Relaxed structures from a DFT study of C substituting for Si at the coincidence interface of B20 CoSi(001) with N-terminated TiN(111)

They can include metastable forms and reference structures, such as a clean host or a free molecule. Learned potentials proposed many of the starting structures, and made any amorphous part.

A slab (CCo72N60Si71Ti45, net moment 1.2 μB), relaxed in r2SCAN with the first 54 atoms held:
249
Lattice="8.7644 0 0 -4.3822 13.1466 0 0 0 33.54" pbc="T T F"
Ti 0.09 1.75 12.358
Ti 4.493 4.379 12.439
Ti 5.977 6.956 12.363
Ti 0.124 12.297 12.391
Ti 3.074 1.722 12.526
Ti 6.015 1.684 12.485
Ti -1.369 4.309 12.524
Ti 1.597 4.384 12.499
Ti 3.064 6.923 12.493
Ti 0.034 7.047 12.517
Ti 1.582 9.596 12.526
Ti 4.477 9.56 12.533
Ti -2.784 12.291 12.535
Ti -1.312 9.662 12.608
Ti 3.059 12.15 12.653
N 1.532 2.603 13.435
N 5.948 5.239 13.408
N 1.576 13.132 13.424
N 3.077 0.031 13.474
N 4.574 2.638 13.506
N 7.462 2.602 13.509
N 3.011 5.203 13.504
N 0.084 5.272 13.478
N 4.559 7.703 13.53
N 0.142 0.105 13.58
N -1.406 7.953 13.558
N 3.033 10.432 13.644
N 0.186 10.664 13.57
N 1.567 7.877 13.677
N -2.846 10.471 13.704
Co 2.188 0.262 15.104
Si 5.294 2.733 15.118
Si 1.304 2.799 15.143
Si 5.327 7.133 15.095
Co -2.133 9.058 15.113
Co 2.132 9.245 15.105
Si 0.887 11.247 15.142
Co 6.234 0.248 15.21
Si -0.209 4.94 15.222
Co 2.172 4.979 15.244
Co 6.237 5.01 15.233
Si 1.281 7.085 15.272
Si -3.098 11.272 15.275
Si 8.546 0.301 15.36
Co 7.627 2.656 15.5
Co 3.392 11.308 16.004
Si 4.17 0.264 16.083
Si 4.188 4.735 16.123
Si -0.113 9.065 16.114
Si 4.215 9.076 16.132
Co -0.956 6.961 16.166
Co 3.294 2.582 16.253
Co 3.347 6.999 16.317
Co -1.056 11.274 16.318
N 0.122 0.019 6.531
N 3.041 0.024 6.529
N 5.964 0.023 6.524
N 1.582 2.659 6.504
N 4.501 2.66 6.503
N 7.425 2.66 6.5
N 0.123 5.303 6.514
N 3.039 5.302 6.512
N 5.963 5.304 6.503
N -1.339 7.933 6.531
N 1.583 7.928 6.54
N 4.499 7.932 6.536
N -2.802 10.548 6.549
N 0.122 10.547 6.544
N 3.043 10.544 6.552
Ti 1.578 0.944 7.275
Ti 4.504 0.942 7.272
Ti 7.427 0.944 7.271
Ti 0.122 3.58 7.259
Ti 3.042 3.581 7.263
Ti 5.962 3.58 7.252
Ti -1.341 6.21 7.279
Ti 1.58 6.208 7.294
Ti 4.502 6.206 7.279
Ti -2.804 8.828 7.311
Ti 0.122 8.828 7.309
Ti 3.041 8.83 7.322
Ti -1.34 11.454 7.306
Ti 1.582 11.457 7.309
Ti 4.502 11.453 7.323
N 0.121 1.743 8.816
N 3.042 1.744 8.82
N 5.964 1.74 8.814
N -1.343 4.371 8.8
N 1.582 4.369 8.813
N 4.499 4.379 8.802
N 0.118 7.013 8.837
N 3.034 7.01 8.837
N 5.969 7.015 8.82
N 0.123 12.25 8.842
N 3.046 12.25 8.844
N -1.337 9.639 8.859
N 1.577 9.632 8.869
N 4.504 9.638 8.858
N -2.802 12.254 8.855
Ti 3.027 -0.001 9.935
Ti 1.578 2.636 9.912
Ti 4.504 2.635 9.935
Ti 7.42 2.664 9.882
Ti 3.038 5.275 9.928
Ti 5.96 5.292 9.919
Ti 1.61 13.14 9.945
Ti 0.119 5.29 9.973
Ti -1.337 7.915 9.954
Ti 1.584 7.895 10.007
Ti 4.484 7.901 9.986
Ti -2.807 10.495 10.019
Ti 0.126 10.519 9.97
Ti 3.053 10.495 10.022
Ti -4.268 13.119 9.984
N 0.106 3.502 11.142
N 5.969 3.494 11.139
N 1.592 0.862 11.187
N 4.505 0.897 11.166
N 7.428 0.864 11.156
N 3.038 3.496 11.169
N -1.326 6.143 11.161
N 1.559 6.131 11.203
N 4.488 6.107 11.163
N -2.799 8.778 11.224
N 0.11 8.78 11.246
N -1.351 11.395 11.216
N 1.608 11.383 11.21
N 3.035 8.729 11.258
N 4.5 11.37 11.272
Co 1.008 1.593 17.075
Co 5.558 1.696 17.279
Si 6.506 3.89 17.301
Si 1.961 3.914 17.407
Co 1.144 6.014 17.408
Si -2.329 8.254 17.447
Co -3.235 10.379 17.395
Co 1.186 10.421 17.413
Si 2.046 12.64 17.382
Si -2.401 12.69 17.406
Co 5.551 6.049 17.459
Si 2.024 8.309 17.49
Si 7.749 1.693 18.06
Si -0.956 6.025 18.23
Si 3.408 1.664 18.255
Co -0.114 3.779 18.346
Co 4.33 3.819 18.326
Si 3.414 6.058 18.331
Si -0.956 10.437 18.342
Si 3.386 10.483 18.256
Co -0.092 12.604 18.334
Co 4.275 12.582 18.308
Co -0.087 8.191 18.354
Co 4.3 8.22 18.369
Co 6.479 0.377 19.543
Co 2.06 0.373 19.568
Si 1.2 2.477 19.606
Si 5.616 2.479 19.59
Co 2.078 4.723 19.584
Co 6.479 4.722 19.553
Co -2.299 9.123 19.614
Co 2.083 9.14 19.624
Si 1.219 6.873 19.662
Si 5.612 6.881 19.667
Si -3.173 11.275 19.65
Si 1.219 11.286 19.651
Si 8.596 0.325 20.431
Si 4.222 0.318 20.453
Co 3.346 2.54 20.477
Co 7.721 2.553 20.48
Si -0.152 4.686 20.454
Si 4.231 4.679 20.463
Co -1.024 6.92 20.518
Co 3.357 6.928 20.528
Si -0.157 9.071 20.489
Si 4.223 9.086 20.487
Co -1.028 11.322 20.527
Co 3.354 11.326 20.513
Co 1.161 1.63 21.775
Co 5.548 1.629 21.766
Si 2.039 3.86 21.823
Si 6.417 3.86 21.831
Co 1.167 6.007 21.792
Co 5.552 6.003 21.785
Si 2.039 8.261 21.847
Co -3.219 10.402 21.8
Co 1.159 10.406 21.799
Si -2.353 12.643 21.837
Si 2.036 12.646 21.831
Si -2.344 8.254 21.855
Si 3.405 1.679 22.64
Si 7.785 1.675 22.631
Co -0.105 3.811 22.677
Co 4.275 3.815 22.7
Si -0.976 6.059 22.652
Si 3.421 6.056 22.654
Co -0.111 8.203 22.72
Co 4.28 8.208 22.721
Si -0.979 10.445 22.665
Si 3.407 10.455 22.659
Co -0.108 12.593 22.703
Co 4.273 12.599 22.704
Co 2.088 0.374 23.985
Co 6.475 0.373 23.982
Si 1.207 2.509 24.038
Si 5.58 2.503 24.047
Co 2.106 4.742 23.968
Co 6.472 4.74 23.973
Si 1.247 6.899 24.006
Co -2.288 9.128 24.006
Co 2.1 9.142 23.989
Si 5.597 6.878 24.07
Si -3.181 11.28 24.052
Si 1.202 11.279 24.064
Si -0.154 4.701 24.785
Si 4.21 0.299 24.862
Si 8.597 0.322 24.867
Co 3.332 2.536 24.88
Co 7.728 2.554 24.863
Si 4.236 4.696 24.878
Co -1.016 6.854 24.933
Co 3.359 6.91 24.872
Si -0.161 9.049 24.875
Si 4.224 9.069 24.882
Co -1.048 11.293 24.884
Co 3.34 11.306 24.887
Co 1.25 5.998 26.106
Co 1.17 1.647 26.166
Co 5.561 1.591 26.153
Co 5.648 5.968 26.198
Co 1.185 10.348 26.163
Co -3.189 10.39 26.162
Si 6.402 3.756 26.378
Si 2.055 3.853 26.417
Si 2.09 8.229 26.419
Si -2.324 8.274 26.396
Si -2.326 12.63 26.413
Si 2.063 12.601 26.429
C -0.5 6.058 26.683
Co -0.207 4.111 26.933
Co -0.131 7.958 26.921
Si 3.417 1.595 27.042
Si 7.807 1.673 27.033
Co 4.238 3.77 26.999
Co 4.268 8.179 27.015
Si -0.94 10.331 27.04
Co -0.137 12.528 26.988
Co 4.249 12.583 26.995
Si 3.478 5.997 27.051
Si 3.435 10.397 27.051

A slab (CCo72N60Si71Ti45, net moment 2 μB), relaxed in r2SCAN with the first 54 atoms held:
249
Lattice="8.7644 0 0 -4.3822 13.1466 0 0 0 33.54" pbc="T T F"
Ti 0.09 1.75 12.358
Ti 4.493 4.379 12.439
Ti 5.977 6.956 12.363
Ti 0.124 12.297 12.391
Ti 3.074 1.722 12.526
Ti 6.015 1.684 12.485
Ti -1.369 4.309 12.524
Ti 1.597 4.384 12.499
Ti 3.064 6.923 12.493
Ti 0.034 7.047 12.517
Ti 1.582 9.596 12.526
Ti 4.477 9.56 12.533
Ti -2.784 12.291 12.535
Ti -1.312 9.662 12.608
Ti 3.059 12.15 12.653
N 1.532 2.603 13.435
N 5.948 5.239 13.408
N 1.576 13.132 13.424
N 3.077 0.031 13.474
N 4.574 2.638 13.506
N 7.462 2.602 13.509
N 3.011 5.203 13.504
N 0.084 5.272 13.478
N 4.559 7.703 13.53
N 0.142 0.105 13.58
N -1.406 7.953 13.558
N 3.033 10.432 13.644
N 0.186 10.664 13.57
N 1.567 7.877 13.677
N -2.846 10.471 13.704
Co 2.188 0.262 15.104
Si 5.294 2.733 15.118
Si 1.304 2.799 15.143
Si 5.327 7.133 15.095
Co -2.133 9.058 15.113
Co 2.132 9.245 15.105
Si 0.887 11.247 15.142
Co 6.234 0.248 15.21
Si -0.209 4.94 15.222
Co 2.172 4.979 15.244
Co 6.237 5.01 15.233
Si 1.281 7.085 15.272
Si -3.098 11.272 15.275
Si 8.546 0.301 15.36
Co 7.627 2.656 15.5
Co 3.392 11.308 16.004
Si 4.17 0.264 16.083
Si 4.188 4.735 16.123
Si -0.113 9.065 16.114
Si 4.215 9.076 16.132
Co -0.956 6.961 16.166
Co 3.294 2.582 16.253
Co 3.347 6.999 16.317
Co -1.056 11.274 16.318
N 0.122 0.022 6.531
N 3.042 0.027 6.529
N 5.965 0.026 6.524
N 1.582 2.662 6.504
N 4.502 2.662 6.503
N 7.426 2.662 6.5
N 0.123 5.305 6.514
N 3.039 5.305 6.512
N 5.963 5.307 6.503
N -1.339 7.935 6.531
N 1.583 7.931 6.54
N 4.5 7.935 6.536
N 0.122 10.55 6.544
N -2.802 10.55 6.55
N 3.043 10.547 6.552
Ti 1.579 0.947 7.275
Ti 4.505 0.945 7.272
Ti 7.428 0.947 7.271
Ti 0.122 3.582 7.26
Ti 3.043 3.583 7.263
Ti 5.963 3.583 7.252
Ti -1.34 6.213 7.279
Ti 1.581 6.211 7.294
Ti 4.503 6.209 7.28
Ti -2.804 8.83 7.312
Ti 0.123 8.831 7.309
Ti 3.042 8.832 7.323
Ti -1.34 11.457 7.306
Ti 1.583 11.46 7.309
Ti 4.502 11.455 7.323
N 0.121 1.745 8.816
N 3.043 1.745 8.82
N 5.964 1.742 8.814
N -1.342 4.373 8.8
N 1.583 4.371 8.812
N 4.5 4.38 8.802
N 0.119 7.015 8.837
N 3.034 7.012 8.837
N 5.969 7.017 8.82
N 0.123 12.251 8.842
N 3.047 12.252 8.844
N -1.337 9.64 8.859
N 1.577 9.633 8.869
N 4.504 9.64 8.858
N -2.802 12.255 8.855
Ti 3.028 0 9.935
Ti 1.578 2.637 9.912
Ti 4.505 2.637 9.935
Ti 7.42 2.666 9.882
Ti 3.038 5.276 9.927
Ti 5.96 5.294 9.919
Ti 1.61 13.141 9.945
Ti 0.119 5.291 9.973
Ti -1.337 7.916 9.954
Ti 1.584 7.895 10.007
Ti 4.485 7.902 9.986
Ti -2.807 10.496 10.02
Ti 0.127 10.52 9.97
Ti 3.053 10.496 10.022
Ti -4.267 13.12 9.984
N 0.106 3.503 11.142
N 5.969 3.495 11.139
N 1.592 0.863 11.187
N 4.505 0.898 11.166
N 7.428 0.865 11.156
N 3.038 3.496 11.168
N -1.325 6.144 11.161
N 1.559 6.131 11.203
N 4.488 6.108 11.163
N -2.799 8.778 11.224
N 0.11 8.78 11.246
N -1.351 11.396 11.216
N 1.608 11.383 11.21
N 3.036 8.729 11.258
N 4.5 11.371 11.272
Co 1.009 1.595 17.078
Co 5.557 1.698 17.279
Si 6.505 3.892 17.302
Si 1.959 3.915 17.407
Co 1.143 6.016 17.409
Si -2.33 8.254 17.447
Co -3.235 10.38 17.394
Co 1.186 10.422 17.413
Si 2.045 12.642 17.381
Si -2.401 12.69 17.404
Co 5.55 6.05 17.459
Si 2.024 8.309 17.49
Si 7.747 1.696 18.058
Si -0.958 6.027 18.232
Si 3.408 1.666 18.255
Co -0.117 3.783 18.348
Co 4.327 3.822 18.326
Si 3.411 6.06 18.331
Si -0.956 10.438 18.342
Si 3.385 10.485 18.255
Co -0.092 12.606 18.332
Co 4.274 12.584 18.305
Co -0.089 8.192 18.353
Co 4.298 8.221 18.37
Co 6.476 0.38 19.541
Co 2.058 0.377 19.564
Si 1.198 2.481 19.601
Si 5.614 2.482 19.591
Co 2.073 4.726 19.585
Co 6.476 4.724 19.555
Co -2.301 9.126 19.614
Co 2.081 9.143 19.624
Si -3.175 11.276 19.648
Si 1.215 6.877 19.664
Si 5.608 6.881 19.668
Si 1.219 11.287 19.652
Si 4.222 0.321 20.449
Si 8.592 0.329 20.424
Co 3.341 2.546 20.477
Co 7.718 2.559 20.485
Si -0.156 4.688 20.459
Si 4.226 4.683 20.463
Co -1.029 6.92 20.518
Co 3.352 6.932 20.529
Si -0.157 9.073 20.49
Si 4.219 9.091 20.485
Co -1.028 11.321 20.524
Co 3.354 11.329 20.514
Co 1.144 1.639 21.765
Co 5.55 1.63 21.768
Si 2.028 3.869 21.827
Si 6.413 3.863 21.838
Co 1.161 6.012 21.796
Co 5.543 6.002 21.79
Si -2.348 8.256 21.847
Co -3.227 10.405 21.802
Co 1.163 10.41 21.8
Si -2.359 12.643 21.818
Si 2.035 12.649 21.833
Si 2.037 8.264 21.855
Si 3.409 1.684 22.627
Si 7.774 1.679 22.639
Co -0.119 3.82 22.699
Co 4.271 3.819 22.699
Si -0.98 6.057 22.651
Si 3.405 6.063 22.654
Co -0.108 8.206 22.71
Co 4.275 8.216 22.717
Si -0.977 10.453 22.665
Si 3.407 10.461 22.669
Co -0.105 12.597 22.693
Co 4.274 12.601 22.691
Co 2.079 0.395 23.923
Co 6.463 0.367 24.001
Si 1.204 2.52 24.03
Co 6.47 4.74 23.984
Co 2.092 4.752 23.976
Co -2.284 9.125 23.979
Co 2.093 9.148 24.001
Si 5.572 2.495 24.058
Si 1.206 6.896 24.05
Si 5.586 6.89 24.051
Si -3.164 11.301 24.09
Si 1.2 11.283 24.071
Si 8.61 0.325 24.827
Si 4.163 0.282 24.862
Co 3.331 2.541 24.872
Co 7.718 2.532 24.88
Si -0.164 4.688 24.853
Si 4.213 4.693 24.856
Co -1.044 6.906 24.867
Co 3.336 6.925 24.874
Si -0.143 9.069 24.857
Si 4.217 9.076 24.87
Co -1.033 11.267 24.863
Co 3.361 11.332 24.901
Co 1.19 5.986 26.142
Co -3.193 10.306 26.145
Co 5.521 1.549 26.176
Co 1.179 1.616 26.175
Co 5.569 5.976 26.151
Co 1.19 10.424 26.209
Si 6.443 3.833 26.43
Si 2.066 3.874 26.404
Si -2.326 8.17 26.419
Si 2.069 8.239 26.419
Si 2.07 12.595 26.443
C 2.089 0.222 26.94
Co -4.152 12.628 26.92
Si 7.772 1.612 27.023
Co -0.135 3.78 26.98
Co 4.257 3.811 26.997
Si -0.953 5.975 27.028
Si 3.421 6.005 27.037
Co -0.113 8.129 26.97
Co 4.24 8.168 27.005
Si -1.008 10.228 26.963
Co -0.645 12.542 26.978
Si 3.392 1.724 27.069
Si 3.47 10.439 27.057

A slab (CCo72N60Si71Ti45, net moment 1.5 μB), relaxed in r2SCAN with the first 54 atoms held:
249
Lattice="8.7644 0 0 -4.3822 13.1466 0 0 0 33.54" pbc="T T F"
Ti 0.09 1.75 12.358
Ti 4.493 4.379 12.439
Ti 5.977 6.956 12.363
Ti 0.124 12.297 12.391
Ti 3.074 1.722 12.526
Ti 6.015 1.684 12.485
Ti -1.369 4.309 12.524
Ti 1.597 4.384 12.499
Ti 3.064 6.923 12.493
Ti 0.034 7.047 12.517
Ti 1.582 9.596 12.526
Ti 4.477 9.56 12.533
Ti -2.784 12.291 12.535
Ti -1.312 9.662 12.608
Ti 3.059 12.15 12.653
N 1.532 2.603 13.435
N 5.948 5.239 13.408
N 1.576 13.132 13.424
N 3.077 0.031 13.474
N 4.574 2.638 13.506
N 7.462 2.602 13.509
N 3.011 5.203 13.504
N 0.084 5.272 13.478
N 4.559 7.703 13.53
N 0.142 0.105 13.58
N -1.406 7.953 13.558
N 3.033 10.432 13.644
N 0.186 10.664 13.57
N 1.567 7.877 13.677
N -2.846 10.471 13.704
Co 2.188 0.262 15.104
Si 5.294 2.733 15.118
Si 1.304 2.799 15.143
Si 5.327 7.133 15.095
Co -2.133 9.058 15.113
Co 2.132 9.245 15.105
Si 0.887 11.247 15.142
Co 6.234 0.248 15.21
Si -0.209 4.94 15.222
Co 2.172 4.979 15.244
Co 6.237 5.01 15.233
Si 1.281 7.085 15.272
Si -3.098 11.272 15.275
Si 8.546 0.301 15.36
Co 7.627 2.656 15.5
Co 3.392 11.308 16.004
Si 4.17 0.264 16.083
Si 4.188 4.735 16.123
Si -0.113 9.065 16.114
Si 4.215 9.076 16.132
Co -0.956 6.961 16.166
Co 3.294 2.582 16.253
Co 3.347 6.999 16.317
Co -1.056 11.274 16.318
N 0.122 0.021 6.531
N 3.041 0.026 6.529
N 5.964 0.025 6.524
N 1.582 2.661 6.504
N 4.501 2.662 6.503
N 7.425 2.662 6.5
N 0.123 5.305 6.514
N 3.039 5.304 6.512
N 5.963 5.306 6.503
N -1.339 7.935 6.531
N 1.583 7.931 6.54
N 4.499 7.934 6.536
N -2.802 10.55 6.549
N 0.122 10.549 6.544
N 3.043 10.546 6.552
Ti 1.578 0.946 7.276
Ti 4.504 0.944 7.272
Ti 7.427 0.946 7.271
Ti 0.122 3.582 7.26
Ti 3.042 3.583 7.263
Ti 5.962 3.582 7.252
Ti -1.34 6.212 7.279
Ti 1.58 6.21 7.294
Ti 4.502 6.208 7.279
Ti -2.804 8.829 7.312
Ti 0.122 8.83 7.309
Ti 3.041 8.832 7.323
Ti -1.34 11.456 7.306
Ti 1.582 11.459 7.309
Ti 4.502 11.454 7.323
N 0.121 1.745 8.816
N 3.042 1.745 8.82
N 5.964 1.741 8.814
N -1.343 4.372 8.8
N 1.582 4.371 8.813
N 4.499 4.38 8.802
N 0.119 7.015 8.837
N 3.034 7.011 8.837
N 5.969 7.016 8.82
N 0.123 12.251 8.842
N 3.046 12.251 8.844
N -1.337 9.64 8.859
N 1.577 9.633 8.869
N 4.504 9.639 8.858
N -2.802 12.255 8.854
Ti 3.027 0 9.935
Ti 1.578 2.637 9.912
Ti 4.504 2.637 9.935
Ti 7.42 2.666 9.882
Ti 3.038 5.276 9.928
Ti 5.96 5.293 9.919
Ti 1.61 13.141 9.945
Ti 0.119 5.291 9.973
Ti -1.337 7.916 9.954
Ti 1.584 7.895 10.007
Ti 4.484 7.901 9.986
Ti -2.807 10.496 10.02
Ti 0.126 10.52 9.97
Ti 3.053 10.496 10.022
Ti -4.268 13.12 9.984
N 0.106 3.503 11.142
N 5.969 3.494 11.139
N 1.592 0.863 11.187
N 4.505 0.898 11.166
N 7.428 0.865 11.156
N 3.038 3.496 11.169
N -1.326 6.144 11.161
N 1.559 6.131 11.203
N 4.488 6.108 11.163
N -2.799 8.778 11.224
N 0.11 8.78 11.246
N -1.351 11.396 11.216
N 1.608 11.383 11.21
N 3.035 8.729 11.258
N 4.5 11.371 11.272
Co 1.009 1.595 17.077
Co 5.558 1.697 17.279
Si 6.506 3.892 17.302
Si 1.961 3.915 17.408
Co 1.144 6.015 17.409
Si -2.33 8.253 17.446
Co -3.235 10.38 17.394
Co 1.185 10.422 17.413
Si 2.045 12.641 17.381
Si -2.402 12.69 17.403
Co 5.551 6.049 17.46
Si 2.024 8.309 17.49
Si 7.748 1.695 18.059
Si -0.957 6.026 18.232
Si 3.41 1.666 18.255
Co -0.116 3.782 18.349
Co 4.33 3.821 18.327
Si 3.412 6.059 18.331
Si -0.956 10.437 18.341
Si 3.384 10.484 18.255
Co -0.092 12.605 18.332
Co 4.274 12.584 18.305
Co -0.088 8.191 18.354
Co 4.298 8.22 18.369
Co 6.475 0.379 19.541
Co 2.06 0.375 19.563
Si 1.201 2.481 19.601
Si 5.619 2.482 19.592
Co 2.076 4.725 19.586
Co 6.48 4.723 19.556
Co -2.3 9.124 19.613
Co 2.078 9.142 19.625
Si -3.176 11.274 19.645
Si 1.215 6.874 19.664
Si 5.611 6.88 19.668
Si 1.217 11.288 19.651
Si 8.591 0.329 20.422
Si 4.224 0.321 20.451
Co 3.345 2.546 20.475
Co 7.723 2.559 20.488
Si -0.151 4.686 20.462
Si 4.23 4.681 20.463
Co -1.025 6.919 20.521
Co 3.353 6.93 20.529
Si -0.159 9.072 20.491
Si 4.218 9.088 20.482
Co -1.027 11.322 20.525
Co 3.349 11.327 20.51
Co 1.146 1.638 21.762
Co 5.554 1.628 21.768
Si 2.033 3.865 21.831
Si 6.424 3.861 21.842
Co 1.164 6.01 21.799
Co 5.55 5.998 21.789
Si -2.345 8.256 21.847
Co -3.227 10.404 21.796
Co 1.151 10.414 21.802
Si -2.364 12.642 21.806
Si 2.033 12.65 21.837
Si 2.03 8.262 21.852
Si 3.416 1.694 22.625
Si 7.783 1.676 22.649
Si 3.409 6.058 22.65
Co -0.107 3.814 22.71
Co 4.283 3.819 22.702
Si -0.97 6.058 22.655
Co -0.111 8.213 22.721
Co 4.273 8.21 22.708
Si -0.987 10.457 22.673
Si 3.397 10.454 22.654
Co -0.115 12.588 22.717
Co 4.266 12.599 22.681
Co 2.089 0.393 23.899
Co 6.478 0.363 24.01
Co 6.49 4.746 23.982
Co 2.102 4.751 23.98
Si 5.597 6.889 24.045
Co -2.283 9.133 23.988
Co 2.075 9.149 23.991
Si 1.214 2.51 24.053
Si 5.596 2.494 24.059
Si 1.207 6.893 24.053
Si -3.186 11.292 24.053
Si 1.191 11.296 24.075
Si 8.652 0.304 24.846
Si 4.201 9.067 24.842
Si 4.159 0.339 24.877
Co 7.732 2.511 24.887
Co 3.355 2.554 24.866
Si -0.15 4.672 24.868
Si 4.236 4.701 24.851
Co -1.031 6.918 24.88
Co 3.341 6.916 24.862
Si -0.159 9.089 24.874
Co -1.094 11.331 24.935
Co 3.351 11.312 24.872
Co 1.205 5.982 26.15
Co 5.604 5.987 26.144
Co 1.305 1.567 26.177
Co 5.598 1.563 26.191
Co -3.169 10.301 26.163
Co 1.187 10.423 26.189
Si 6.499 3.839 26.424
Si 2.123 3.863 26.441
Si -2.308 8.168 26.427
Si 2.067 8.223 26.402
Si 2.096 12.602 26.436
C -2.151 11.763 26.797
Co -4.068 12.458 26.909
Si 7.908 1.546 27.046
Co -0.077 3.751 26.982
Co 4.326 3.858 26.985
Si -0.927 5.967 27.041
Si 3.45 6.008 27.025
Co -0.115 8.145 27.009
Co 4.249 8.161 26.969
Si 3.427 10.358 27.007
Co -0.49 12.639 26.996
Si 3.495 1.794 27.112
Si -0.934 10.284 27.107
